Relaxed crystal structures

ZrSi (Pnma), relaxed in PBE:
{"group": "Pnma", "cell": {"a": 7.015, "b": 3.803, "c": 5.323}, "sites": [["Zr", "4c", 0.1757, 0.25, 0.1253], ["Si", "4c", 0.0429, 0.25, 0.6383]]}

ScGe (Pnma), relaxed in PBE:
{"group": "Pnma", "cell": {"a": 7.507, "b": 3.77, "c": 5.452}, "sites": [["Sc", "4c", 0.1811, 0.25, 0.1227], ["Ge", "4c", 0.0441, 0.25, 0.6524]]}

ZrAs (Pnma), relaxed in PBE:
{"group": "Pnma", "cell": {"a": 6.513, "b": 4.553, "c": 5.228}, "sites": [["Zr", "4c", 0.1891, 0.25, 0.1593], ["As", "4c", 0.0429, 0.25, 0.67]]}

BaTe (Fm-3m), relaxed in PBE:
{"group": "Fm-3m", "cell": {"a": 7.064}, "sites": [["Ba", "4a", 0, 0, 0], ["Te", "4b", 0.5, 0.5, 0.5]]}

BaSb (Pnma), relaxed in PBE:
{"group": "Pnma", "cell": {"a": 9.313, "b": 5.241, "c": 6.609}, "sites": [["Ba", "4c", 0.1883, 0.25, 0.1231], ["Sb", "4c", 0.03, 0.25, 0.6233]]}

YGe (Pnma), relaxed in PBE:
{"group": "Pnma", "cell": {"a": 7.981, "b": 3.957, "c": 5.797}, "sites": [["Y", "4c", 0.1806, 0.25, 0.1192], ["Ge", "4c", 0.0417, 0.25, 0.644]]}

CsTe (Pnma), relaxed in PBE:
{"group": "Pnma", "cell": {"a": 10.548, "b": 5.891, "c": 6.884}, "sites": [["Cs", "4c", 0.1793, 0.25, 0.0816], ["Te", "4c", 0.0189, 0.25, 0.5634]]}

BaAs (Pnma), relaxed in PBE:
{"group": "Pnma", "cell": {"a": 8.804, "b": 4.968, "c": 6.2}, "sites": [["Ba", "4c", 0.1857, 0.25, 0.1147], ["As", "4c", 0.0266, 0.25, 0.5997]]}

ZrGe (Pnma), relaxed in PBE:
{"group": "Pnma", "cell": {"a": 7.109, "b": 3.942, "c": 5.422}, "sites": [["Zr", "4c", 0.1778, 0.25, 0.1326], ["Ge", "4c", 0.0473, 0.25, 0.6546]]}

YAu (Pnma), relaxed in PBE:
{"group": "Pnma", "cell": {"a": 7.203, "b": 4.733, "c": 5.671}, "sites": [["Y", "4c", 0.1866, 0.25, 0.1504], ["Au", "4c", 0.0398, 0.25, 0.6561]]}
